Relaxed structures: amorphous Zn54In39Sn7 oxide

A learned potential made each cell by melting and quenching, and DFT then relaxed it at 0 K.

A cell of the glass, with its volume free (In18O57Sn3Zn24), relaxed in r2SCAN+rVV10:
102
Lattice="10.8392 0 0 0 10.8392 0 0 0 10.8392" pbc="T T T"
O 2.928 1.894 0.109
In 6.381 3.419 0.142
Zn 7.517 9.131 0.158
O 0.744 0.072 0.268
Zn 5.941 0.472 0.328
O 4.693 4.542 0.335
O 8.837 5.912 0.403
O 0.972 4.25 0.716
O 7.94 0.179 0.864
Zn 5.284 6.427 0.998
In 2.375 7.964 1.101
Zn 2.812 4.833 1.186
Zn 10.089 7.107 1.156
O 9.598 2.581 1.298
Sn 2.438 0.514 1.41
O 4.514 0.19 1.671
O 6.714 8.721 1.831
O 6.48 2.499 1.952
O 4.145 7.549 2.176
Zn 0.327 3.203 2.255
O 0.827 7.14 2.343
Zn 8.267 1.742 2.469
O 6.223 5.675 2.545
Zn 5.006 9.262 2.492
O 2.081 9.661 2.453
Zn 8.222 9.918 2.716
O 1.749 1.838 2.911
O 9.049 8.039 2.864
Zn 7.292 7.199 3.039
Zn 0.147 9.029 2.956
O 10.052 10.745 2.951
O 2.997 5.039 3.102
Zn 5.304 0.933 3.42
In 6.388 3.84 3.562
O 7.222 0.431 3.744
O 0.311 4.272 3.822
Zn 2.842 3.242 3.972
In 4.508 6.351 3.959
Zn 0.42 0.801 4.128
In 1.296 6.152 4.145
O 8.245 2.986 4.166
O 4.726 2.563 4.255
Zn 2.728 9.345 4.335
O 4.548 10.068 4.253
O 6.124 7.632 4.713
Zn 9.308 7.625 4.796
O 0.337 8.211 4.778
O 2.919 7.416 4.917
O 8.444 5.952 5.13
In 9.633 4.236 5.207
O 5.631 4.977 5.166
O 1.703 10.698 5.29
In 7.896 1.318 5.539
O 2.94 4.17 5.756
O 9.903 0.652 5.862
In 5.456 9.252 5.927
O 0.376 5.596 6.137
In 4.792 3.36 6.363
In 0.141 9.62 6.356
In 6.742 6.274 6.454
O 9.165 8.474 6.647
O 6.856 10.641 6.704
Zn 2.433 0.899 6.768
O 1.109 2.54 6.848
O 6.659 2.469 6.798
Zn 2.594 7.715 6.843
O 9.209 3.139 6.933
Sn 1.672 4.439 7.296
O 3.771 9.199 7.282
O 4.104 1.514 7.403
O 6.272 8.042 7.519
In 10.044 6.71 7.587
Sn 10.346 1.641 7.689
O 5.642 4.759 7.842
O 0.85 8.153 7.83
O 0.947 0.099 7.943
Zn 7.596 3.818 7.945
O 2.733 6.15 7.935
O 8.2 5.829 7.995
Zn 6.044 1.018 8.05
In 7.926 9.461 8.106
O 9.081 0.384 8.737
O 0.192 5.181 8.802
O 2.825 3.721 8.871
In 4.759 8.681 9.091
In 4.253 5.388 9.243
Zn 3.82 2.025 9.258
O 10.661 2.442 9.546
In 1.178 9.578 9.504
Zn 1.378 6.509 9.562
O 6.24 10.045 9.592
O 8.621 8.318 9.693
O 5.674 1.845 9.795
O 7.998 3.549 9.805
Zn 7.677 6.573 9.756
O 5.693 6.95 10.024
Zn 1.547 2.976 10.191
O 3.121 9.298 10.342
In 9.833 4.243 10.511
O 2.907 6.313 10.721
O 0.565 7.933 10.673
In 9.672 0.926 10.775

A cell of the glass, with its volume free (In18O58Sn3Zn25), relaxed in r2SCAN+rVV10:
104
Lattice="10.9704 0 0 0 10.9704 0 0 0 10.9704" pbc="T T T"
In 4.091 2.338 0.277
In 6.975 5.217 0.344
O 2.763 0.732 0.394
O 5.082 4.315 0.388
O 0.935 7.146 0.387
Zn 10.524 5.833 0.451
Zn 3.217 9.694 0.485
O 0.361 10.478 0.505
O 8.689 6.481 0.639
O 8.385 9.406 0.552
O 5.853 1.184 0.714
O 3.728 6.892 1.144
Zn 1.752 4.037 1.204
O 5.007 9.817 1.178
O 9.219 1.559 1.45
O 10.818 4.007 1.429
Zn 9.644 10.646 1.39
In 7.252 2.237 1.759
In 5.361 7.9 1.863
Zn 8.376 7.939 1.975
O 3.255 3.083 2.053
Zn 1.985 7.407 2.104
O 2.361 9.295 2.187
In 4.141 5.075 2.303
O 6.205 5.96 2.26
In 1.746 0.263 2.381
O 8.184 3.954 2.415
Zn 5.017 0.263 2.507
O 1.973 5.44 2.567
In 10.041 2.904 3.109
O 6.89 8.627 3.063
O 9.436 6.808 3.334
O 6.6 1.069 3.443
O 9.425 10.215 3.446
O 3.502 0.67 3.491
O 0.48 1.415 3.463
In 7.725 5.532 3.682
Zn 0.379 5.71 3.651
Zn 7.489 10.318 3.821
O 1.06 7.545 3.923
Zn 3.532 2.547 3.958
O 4.065 7.779 4.01
O 4.52 4.259 4.204
In 10.287 8.572 4.305
O 10.776 4.219 4.676
O 8.924 2.094 4.77
Zn 10.22 0.607 4.889
Sn 2.404 8.483 5.123
Zn 6.987 2.044 5.157
O 6.892 6.745 5.203
O 1.056 10.007 5.202
O 7.216 4.062 5.27
Sn 5.467 8.253 5.333
O 6.634 9.804 5.515
O 2.73 2.274 5.732
Zn 1.115 3.395 5.932
Zn 9.114 3.739 5.938
In 5.483 5.036 5.863
Zn 1.802 0.544 6.195
O 9.955 7.924 6.189
O 3.846 9.395 6.22
O 0.155 1.702 6.455
Zn 8.239 7.061 6.598
O 1.851 7.258 6.609
O 9.003 10.793 6.727
O 4.92 6.919 6.795
O 6.127 1.529 6.902
O 9.324 5.453 6.897
Zn 0.132 6.333 6.9
In 4.094 2.145 7.321
O 4.288 4.285 7.395
O 1.299 4.723 7.364
Zn 3.001 5.904 7.359
In 6.986 10.405 7.457
Zn 10.135 9.178 7.589
Sn 9.889 1.184 7.936
O 8.678 2.839 7.9
O 2.742 0.614 8.007
O 7.508 8.272 7.97
Zn 3.525 9.75 8.155
O 0.033 10.576 8.521
Zn 8.774 4.845 8.627
In 5.618 7.418 8.774
O 5.382 9.723 8.811
In 6.886 2.296 8.94
Zn 0.997 3.953 9.077
O 10.235 7.919 9.118
O 7.148 5.754 9.223
O 3.786 6.385 9.151
O 7.716 0.39 9.268
O 4.861 2.477 9.272
O 0.069 2.085 9.456
Zn 4.202 4.507 9.521
In 1.454 0.444 9.78
O 10.285 4.71 9.814
O 2.452 9.141 9.762
In 8.368 7.765 9.933
O 2.454 3.764 10.332
Zn 2.645 7.121 10.435
Zn 0.372 8.812 10.431
O 7.712 3.255 10.677
O 6.325 7.884 10.727
In 6.488 10.211 10.693
In 9.781 2.931 10.904

A cell of the glass, with its volume free (In16O53Sn3Zn23), relaxed in r2SCAN+rVV10:
95
Lattice="10.6894 0 0 0 10.6894 0 0 0 10.6894" pbc="T T T"
In 5.519 4.017 0.334
O 9.204 7.255 0.293
Zn 6.788 1.113 0.423
In 3.018 1.245 0.378
O 7.047 9.799 0.531
O 0.983 0.215 0.666
Zn 0.481 3.519 0.794
O 5.012 7.018 0.981
O 3.717 9.989 0.951
O 1.351 7.679 1.126
In 3.008 6.135 1.263
In 7.867 5.979 1.447
O 4.075 4.384 1.731
Zn 10.13 8.14 1.749
O 6.746 4.122 2.007
O 10.227 2.337 2.07
O 1.466 4.643 2.158
O 7.334 1.191 2.27
O 9.63 9.886 2.433
Sn 0.496 0.619 2.546
O 2.545 1.528 2.478
Sn 7.507 9.87 2.553
O 9.114 4.914 2.691
O 7.726 7.751 2.654
In 8.338 2.959 2.807
Zn 2.845 3.365 2.82
Zn 5.261 7.49 2.861
O 5.465 9.425 3.034
Zn 3.838 10.658 2.991
Zn 1.666 8.102 3.119
O 3.201 7.023 3.24
Zn 5.62 4.219 3.58
O 10.574 7.295 3.56
O 1.847 9.94 3.556
In 0.156 5.163 3.676
O 5.524 6.105 4.236
O 3.855 3.692 4.506
O 4.895 0.927 4.603
O 0.122 1.073 4.573
O 7.213 3.402 4.603
In 8.853 8.058 4.588
O 7.73 9.825 4.574
In 3.486 5.745 4.864
Zn 5.778 9.932 4.944
O 9.94 3.911 5.33
O 1.452 5.589 5.27
Zn 6.396 1.871 5.474
In 1.254 10.174 5.581
Zn 3.646 2.164 5.747
Zn 8.078 4.773 5.746
O 7.954 6.703 5.841
Zn 6.034 6.968 5.913
O 10.368 8.743 5.941
Sn 9.804 1.984 6.042
Zn 0.81 7.226 6.143
O 5.404 8.768 6.412
O 2.694 0.664 6.492
O 7.997 1.38 6.484
O 2.408 8.431 6.574
Zn 0.747 4.408 6.85
O 4.365 5.976 6.801
O 5.21 2.412 7.021
O 0.004 0.494 7.256
Zn 5.239 4.264 7.328
O 2.351 3.39 7.4
O 7.271 4.652 7.589
In 3.734 9.859 7.622
O 10.19 2.995 7.823
O 0.799 6.127 7.78
Zn 6.696 9.115 7.768
Zn 10.237 9.29 7.822
In 2.876 6.819 8.096
Zn 8.22 0.76 8.29
In 1.419 1.708 8.289
O 8.445 9.598 8.441
Zn 5.509 1.661 8.735
O 5.499 10.421 8.7
Zn 6.433 5.982 8.887
In 8.605 3.831 9.075
O 2.603 0.251 9.16
Zn 2.847 4.121 9.202
O 4.742 4.693 9.197
O 6.542 7.799 9.223
O 3.549 8.383 9.234
O 0.467 8.452 9.219
O 7.568 2.02 9.532
In 0.224 6.464 9.871
O 2.296 5.848 9.966
Zn 8.192 8.598 10.094
O 1.855 2.783 10.204
O 10.119 4.587 10.265
O 7.307 5.023 10.329
In 1.921 9.264 10.467
O 5.025 1.978 10.629
In 5.168 8.831 10.578

A cell of the glass, with its volume free (In18O57Sn3Zn24), relaxed in r2SCAN+rVV10:
102
Lattice="10.9252 0 0 0 10.9252 0 0 0 10.9252" pbc="T T T"
In 10.675 3.737 0.095
Sn 6.573 10.519 0.085
Zn 8.208 7.971 0.326
In 1.263 1.098 0.434
In 7.329 4.967 0.379
Zn 0.142 8.94 0.436
Zn 2.913 4.646 0.522
O 7.888 1.025 0.707
Zn 5.154 7.218 0.672
In 3.511 9.694 0.685
O 4.889 0.57 0.783
O 10.151 7.256 0.915
O 9.003 4.069 1.13
O 1.515 3.177 1.174
O 6.872 6.708 1.4
O 10.391 1.293 1.562
O 7.434 9.415 1.6
O 6.225 3.621 1.772
O 2.449 0.087 1.949
Zn 8.073 2.571 1.883
Zn 9.032 10.657 2.016
O 4.532 8.419 2.147
O 10.558 9.416 2.268
O 3.286 5.237 2.425
Zn 4.13 1.031 2.609
Sn 10.836 7.376 2.859
O 1.78 8.06 3.024
Zn 6.035 9.402 3.022
In 1.663 3.939 3.058
Sn 4.891 4.082 3.141
O 0.148 5.415 3.161
Zn 1.334 9.973 3.205
Zn 7.064 6.755 3.296
O 3.442 2.687 3.385
Zn 10.321 1.5 3.537
In 3.605 7.215 3.635
O 5.609 0.296 3.723
O 8.698 2.759 3.77
O 8.683 0.09 3.941
O 5.322 5.846 4.044
O 8.078 5.504 4.286
O 6.917 8.347 4.447
O 0.654 0.243 4.507
O 0.476 3.013 4.457
In 7.252 1.524 4.59
O 10.058 7.888 4.607
Zn 8.665 9.227 4.645
In 9.809 4.505 4.699
O 5.669 3.163 4.863
O 3.912 8.963 4.906
O 2.722 6.638 5.503
In 6.675 4.865 5.637
In 1.645 1.666 5.698
In 5.056 10.477 5.706
Zn 2.448 8.656 6.027
Zn 10.493 10.679 6.128
O 3.502 0.827 6.195
Zn 1.756 5.154 6.245
Zn 4.358 2.578 6.299
O 10.835 5.483 6.273
O 6.671 0.849 6.43
Zn 6.882 7.688 6.362
O 9.047 9.536 6.619
O 2.441 3.361 6.662
O 8 3.712 6.786
In 10.345 7.548 6.752
O 0.888 9.318 6.8
Zn 4.045 6.684 6.924
O 0.09 1.359 7.026
O 8.427 6.836 7.036
O 5.801 6.072 7.087
O 6.023 9.205 7.161
In 7.659 10.449 7.883
Zn 6.985 2.454 7.99
O 5.076 2.8 8.044
Zn 10.028 2.512 8.139
O 2.983 5.431 8.093
O 3.254 8.359 8.056
In 8.208 5.248 8.298
O 8.502 1.369 8.656
In 1.887 3.687 8.741
O 0.39 7.551 8.736
Zn 4.88 9.209 8.693
In 1.421 9.68 8.807
O 9.946 4.277 9.007
O 5.863 0.18 9.149
Zn 4.824 4.626 9.057
O 6.71 4.259 9.476
In 2.399 6.88 9.507
In 4.364 1.517 9.651
O 0.619 2.303 9.684
O 2.758 0.144 9.865
O 8.107 9.67 9.906
O 8.413 6.441 10.044
Zn 10.379 6.386 9.985
O 3.493 3.323 10.098
Zn 9.271 0.506 10.246
O 0.044 10.499 10.218
O 1.227 5.253 10.346
O 4.131 6.02 10.53
O 5.243 8.913 10.548
O 1.999 8.545 10.737

A cell of the glass, with its volume free (In16O53Sn3Zn23), relaxed in r2SCAN+rVV10:
95
Lattice="10.7212 0 0 0 10.7212 0 0 0 10.7212" pbc="T T T"
O 2.519 2.116 0.049
Zn 0.217 9.082 0.433
In 8.796 7.01 0.47
O 8.372 1.13 0.612
O 10.356 3.195 0.715
O 7.924 4.634 0.682
In 5.393 8.633 0.671
Zn 2.679 0.236 0.831
Zn 10.354 1.318 1.083
O 1.908 4.683 1.117
In 1.771 6.746 1.206
O 6.83 7.18 1.275
O 5.028 4.595 1.375
O 3.799 7.392 1.593
Zn 5.746 0.743 1.684
O 10.34 6.297 1.747
O 4.248 10.188 1.731
O 1.658 9.466 1.898
O 9.459 8.78 1.966
Zn 0.129 4.433 2.155
Zn 8.563 10.53 2.249
In 6.955 4.065 2.34
O 6.796 9.839 2.292
O 6.103 2.233 2.849
In 4.408 5.917 2.918
O 10.022 0.919 2.96
In 3.311 8.897 3.137
In 7.004 7.96 3.238
Zn 0.93 10.6 3.243
O 1.746 7.188 3.335
In 10.373 7.731 3.51
O 6.328 5.597 3.608
O 2.226 1.049 4.043
O 5.041 7.93 3.995
O 0.519 4.252 4.054
O 8.061 3.551 4.232
O 8.489 7.157 4.392
Sn 6.729 2.025 4.726
Zn 1.387 2.63 4.669
Zn 1.619 5.743 4.705
O 0.062 9.529 4.736
O 3.557 5.693 4.878
Zn 9.943 0.583 4.996
O 5.479 0.557 5.18
O 8.061 0.613 5.177
Zn 9.712 3.846 5.281
O 3.108 9.329 5.272
In 7.143 5.314 5.464
In 3.532 0.752 5.647
O 0.347 6.893 5.685
O 10.508 2.184 5.927
O 2.956 2.957 5.865
Zn 4.342 4.269 5.851
In 4.418 7.728 6.035
O 6.073 3.493 6.076
Zn 9.233 7.128 6.241
In 1.37 8.629 6.191
O 8.925 5.18 6.526
O 5.909 6.443 6.712
In 7.137 10.376 6.76
O 8.217 8.47 7.147
O 5.373 9.245 7.349
O 2.727 7.371 7.425
Zn 2.514 2.979 7.701
O 0.721 9.791 7.707
O 3.36 1.043 7.775
O 6.199 1.212 7.823
Zn 9.741 1.922 7.767
O 8.78 0.265 8.131
Zn 6.578 3.055 8.146
Zn 9.706 9.237 8.236
In 6.572 7.689 8.368
Zn 9.042 5.043 8.517
O 0.796 2.336 8.586
O 8.487 3.169 8.642
Zn 1.648 6.145 8.58
In 1.672 0.415 8.923
Sn 4.972 0.215 8.988
O 2.725 4.362 9.035
O 0.121 5.174 9.219
O 5.593 4.16 9.292
Zn 3.301 8.04 9.256
O 7.86 6.361 9.366
O 5.02 7.252 9.758
O 6.408 9.651 9.797
O 3.372 9.949 9.753
Zn 8.158 10.53 9.978
O 1.543 7.629 10.088
O 9.315 8.772 10.058
Sn 1.155 3.657 10.189
Zn 6.204 5.582 10.476
O 5.253 1.439 10.602
Zn 8.456 2.962 10.583
In 4.231 3.332 10.598
O 0.654 0.179 10.686

A cell of the glass, with its volume free (In18O57Sn3Zn24), relaxed in r2SCAN+rVV10:
102
Lattice="10.9498 0 0 0 10.9498 0 0 0 10.9498" pbc="T T T"
Zn 7.953 8.363 0.003
O 2.094 0.625 0.131
O 7.273 10.266 0.192
In 2.345 9.107 0.329
Zn 0.141 0.508 0.533
O 9.292 7.009 0.491
Zn 0.012 3.648 0.596
O 4.061 5.801 0.698
O 6.536 7.206 0.719
O 1.583 7.169 0.817
Zn 6.402 1.098 1.093
O 7.703 2.372 1.326
Zn 10.729 7.803 1.385
O 0.202 9.706 1.454
O 3.569 2.698 1.6
In 7.975 5.739 1.627
O 10.782 2.034 1.708
In 4.909 7.705 1.844
O 3.784 9.459 1.753
In 3.545 0.615 1.908
O 9.748 4.561 1.886
In 4.198 4.448 2.383
O 6.245 4.935 2.512
Zn 2.024 6.505 2.596
O 5.491 0.71 2.896
In 9.007 2.548 2.888
Zn 1.191 2.627 3.123
O 1.912 0.859 3.167
O 8.532 8.913 3.155
In 10.261 10.162 3.239
O 1.927 4.543 3.303
O 3.83 6.572 3.261
O 0.326 7.257 3.309
In 6.944 10.264 3.454
O 8.799 0.596 3.748
In 10.535 5.307 3.72
O 8.332 5.846 3.829
O 5.868 8.394 3.787
O 10.455 3.254 4.295
O 7.312 2.743 4.436
O 4.683 3.751 4.372
Zn 7.797 7.614 4.394
Sn 6.688 4.652 4.51
O 2.804 8.917 4.62
Zn 2.293 10.739 4.701
In 5.27 1.771 4.948
Zn 3.062 4.774 4.985
Sn 4.286 7.646 5.038
O 0.354 10.046 4.974
In 0.999 7.913 5.256
O 6.556 0.078 5.414
O 5.616 6.115 5.414
O 3.387 1.104 5.608
Zn 8.361 1.059 5.631
O 10.858 5.799 5.755
O 2.623 6.56 5.791
Zn 9.866 4.023 6.1
O 7.76 4.759 6.412
O 7.841 7.853 6.354
O 9.106 2.366 6.831
O 3.01 4.136 6.83
O 4.862 8.446 6.818
Zn 10.584 10.344 6.792
In 2.22 2.196 6.888
In 6.672 9.535 6.876
O 5.578 2.645 7.008
Zn 6.759 6.348 7.024
O 0.119 8.475 7.07
O 8.67 10.652 7.207
O 0.542 3.493 7.345
Zn 7.419 3.086 7.374
In 1.3 5.433 7.362
O 0.77 0.761 7.588
Zn 9.323 7.742 7.658
Zn 4.651 4.317 7.756
O 5.425 6.047 8.38
Zn 4.069 7.607 8.405
In 10.35 2.17 8.506
O 10.461 6.359 8.567
O 6.141 10.551 8.604
O 3.186 1.528 8.666
O 2.387 6.587 8.755
Zn 0.791 7.829 8.824
In 5.326 1.578 8.861
Zn 1.895 0.105 9.077
O 7.456 1.885 9.129
O 8.342 8.749 9.084
Sn 8.168 10.798 9.267
O 1.204 9.415 9.642
O 4.787 3.606 9.662
O 9.904 0.638 9.904
O 9.848 3.62 9.916
Zn 9.44 5.584 9.937
O 4.14 8.489 10.141
In 5.664 5.496 10.374
Zn 5.379 9.879 10.376
O 7.629 4.947 10.54
In 3.061 2.595 10.551
Zn 8.108 3.03 10.572
O 1.618 4.063 10.59
Zn 2.369 5.821 10.569
O 4.888 0.813 10.888
